Relaxed crystal structures

Sr3CrSbO7 (I4mm), relaxed in r2SCAN+U:
{"group": "I4mm", "cell": {"a": 3.942, "c": 20.745}, "sites": [["Sr", "2a", 0, 0, 0], ["Sr", "2a", 0, 0, 0.1628], ["Sr", "2a", 0, 0, 0.3713], ["Cr", "2a", 0, 0, 0.5773], ["Sb", "2a", 0, 0, 0.7765], ["O", "2a", 0, 0, 0.4831], ["O", "2a", 0, 0, 0.6845], ["O", "2a", 0, 0, 0.872], ["O", "4b", 0, 0.5, 0.0829], ["O", "4b", 0, 0.5, 0.2808]]}

Sr2CrSbO6 (C2/m), relaxed in r2SCAN+U:
{"group": "I2/m", "cell": {"a": 5.608, "b": 5.565, "c": 7.851, "beta": 89.99}, "sites": [["Sr", "4i", 0.5026, 0, 0.2503], ["Cr", "2a", 0, 0, 0], ["Sb", "2c", 0.5, 0.5, 0], ["O", "4i", 0.0521, 0, 0.2514], ["O", "8j", 0.2518, 0.251, -0.0274]]}

SrCrO3 (P1), relaxed in r2SCAN+U:
{"group": "P1", "cell": {"a": 5.456, "b": 5.461, "c": 9.103, "alpha": 89.99, "beta": 90, "gamma": 60.64}, "sites": [["Sr", "1a", 0, 0, 0], ["Sr", "1a", 0.0024, 0.9662, 0.4976], ["Sr", "1a", 0.3234, 0.3148, 0.2479], ["Sr", "1a", 0.6778, 0.6549, 0.7501], ["Cr", "1a", 0.3333, 0.3078, 0.6108], ["Cr", "1a", 0.3339, 0.3399, 0.8851], ["Cr", "1a", 0.6599, 0.6677, 0.1118], ["Cr", "1a", 0.6608, 0.6356, 0.3864], ["O", "1a", 0.0077, 0.5031, 0.9962], ["O", "1a", 0.0124, 0.4379, 0.4994], ["O", "1a", 0.1795, 0.6315, 0.7361], ["O", "1a", 0.1911, 0.1631, 0.7594], ["O", "1a", 0.3505, 0.8081, 0.2501], ["O", "1a", 0.5019, 0.512, 0.9886], ["O", "1a", 0.5068, 0.4469, 0.4875], ["O", "1a", 0.5123, 0.0058, 0.0116], ["O", "1a", 0.5193, 0.9416, 0.51], ["O", "1a", 0.6416, 0.1718, 0.7499], ["O", "1a", 0.8116, 0.3451, 0.2377], ["O", "1a", 0.824, 0.7918, 0.2591]]}

SrCrO3 (P3121), relaxed in r2SCAN+U:
{"group": "P3_121", "cell": {"a": 5.406, "c": 6.62}, "sites": [["Sr", "3b", 0.3349, 0, "5/6"], ["Cr", "3a", 0.334, 0, "1/3"], ["O", "3b", 0.8396, 0, "5/6"], ["O", "6c", 0.1597, 0.6546, 0.5008]]}

SrCr2O4 (Cmcm), relaxed in r2SCAN+U:
{"group": "Cmcm", "cell": {"a": 3.069, "b": 9.833, "c": 10.217}, "sites": [["Sr", "4c", 0, 0.3889, 0.25], ["Cr", "8f", 0, 0.1357, 0.0674], ["O", "4c", 0, 0.0755, 0.25], ["O", "4b", 0, 0.5, 0], ["O", "8f", 0, 0.2389, 0.6004]]}
